Relaxed surfaces of Rb3Au3Zn4 (P21/m)

Miller indices refer to the conventional cell with roughly a = 7.8 Å, b = 4.5 Å, c = 17.4 Å, beta = 98.6°. A slab's termination, or an adsorbate's site, needn't be the most stable one. Unless it was free, the lattice is the bulk crystal's, which may come from another functional.

A (11-4) slab (24 Au, 24 Rb and 32 Zn atoms), relaxed in r2SCAN:
80
Lattice="8.955 0 0 -2.2379 22.4065 0 0 0 26.5817" pbc="T T F"
Zn 3.222 9.073 8.323
Zn 7.706 9.077 8.331
Zn 3.195 1.135 8.425
Zn 7.666 1.172 8.4
Rb 1.171 14.084 8.358
Au -0.62 16.986 8.38
Rb -1.28 20.481 8.374
Rb 0.975 6.067 8.517
Rb 5.86 14.422 8.525
Rb 5.443 6.065 8.625
Rb 3.325 20.478 8.695
Au 5.631 17.791 8.973
Au 5.463 9.94 9.105
Au 0.988 9.97 9.088
Au 0.951 1.998 9.215
Au 5.427 2.013 9.218
Zn 3.23 11.295 9.661
Zn 7.7 11.301 9.656
Zn 3.182 3.269 9.912
Zn 7.657 3.292 9.899
Zn 5.443 11.845 10.848
Zn 0.983 11.808 10.894
Zn 0.932 3.748 11.115
Au 5.724 19.664 11.131
Zn 5.407 3.692 11.181
Rb 3.289 17.008 11.394
Au 3.209 13.053 11.513
Rb -1.201 16.984 11.64
Au -1.27 12.888 11.671
Rb 7.642 0.564 11.935
Rb 3.189 8.623 11.851
Rb 7.656 8.645 11.86
Rb 3.122 0.495 11.961
Au 7.642 4.741 12.015
Au 3.164 4.781 11.982
Au 3.146 20.352 12.151
Zn 0.963 13.943 12.388
Zn 5.447 13.942 12.396
Zn 0.92 5.74 12.784
Zn 5.402 5.657 12.875
Zn 3.189 14.428 13.707
Zn -1.283 14.345 13.798
Zn 3.144 6.143 14.185
Zn 7.628 6.141 14.194
Au 3.207 22.14 14.431
Au 0.949 15.344 14.567
Au 5.427 15.304 14.599
Rb 0.949 19.521 14.647
Rb 5.469 19.59 14.62
Rb 0.935 11.44 14.722
Rb 5.402 11.462 14.73
Rb 0.837 3.101 14.942
Au 0.906 7.196 14.911
Au 5.382 7.032 15.069
Rb 5.302 3.076 15.188
Zn 3.184 16.393 15.401
Au 2.867 0.421 15.451
Zn -1.296 16.337 15.467
Zn 3.148 8.24 15.734
Zn 7.609 8.277 15.688
Zn 0.934 16.793 16.682
Zn 5.409 16.816 16.669
Zn 0.892 8.784 16.926
Zn 5.361 8.79 16.921
Au -1.315 18.087 17.366
Au 3.164 18.072 17.364
Au 3.128 10.145 17.476
Au 7.603 10.115 17.494
Au 2.96 2.294 17.608
Rb 3.029 22.013 17.886
Rb 3.148 14.02 17.957
Rb 2.731 5.663 18.057
Rb -1.339 14.018 18.065
Au 0.257 3.099 18.202
Rb 7.42 6.001 18.223
Zn 0.925 18.913 18.182
Zn 5.396 18.95 18.157
Rb -1.322 22.01 18.208
Zn 0.885 11.008 18.25
Zn 5.369 11.012 18.259

A (10-1) slab (12 Au, 12 Rb and 16 Zn atoms), relaxed in r2SCAN:
40
Lattice="4.5228 0 0 0 17.9711 0 0 0 30.2183" pbc="T T F"
Zn 1.131 2.811 8.125
Zn 1.131 14.085 8.712
Rb 1.131 6.132 8.797
Au 3.392 2.856 9.288
Rb 1.131 17.438 9.305
Rb 1.131 10.686 9.889
Au 3.392 14.158 9.875
Au 3.392 8.124 10.409
Zn 1.131 2.733 10.706
Zn 1.131 14.008 11.284
Zn 3.392 1.85 11.692
Au 1.131 7.661 12.031
Zn 3.392 13.098 12.253
Rb 3.392 5.173 12.591
Au 1.131 1.613 13.011
Rb 3.392 16.352 13.234
Au 1.131 12.855 13.574
Rb 3.392 9.6 13.679
Zn 3.392 1.588 14.283
Zn 3.392 12.776 14.837
Zn 1.131 0.596 15.381
Zn 1.131 11.784 15.936
Rb 1.131 3.772 16.539
Au 3.392 0.517 16.644
Rb 1.131 14.991 16.985
Au 3.392 11.759 17.208
Rb 1.131 8.199 17.627
Zn 1.131 0.274 17.965
Au 3.392 5.711 18.187
Zn 1.131 11.522 18.526
Zn 3.392 17.335 18.935
Zn 3.392 10.639 19.513
Au 1.131 5.248 19.809
Rb 3.392 2.686 20.33
Au 1.131 17.185 20.344
Au 1.131 10.516 20.93
Rb 3.392 13.905 20.914
Rb 3.392 7.24 21.422
Zn 3.392 17.258 21.506
Zn 3.392 10.561 22.093
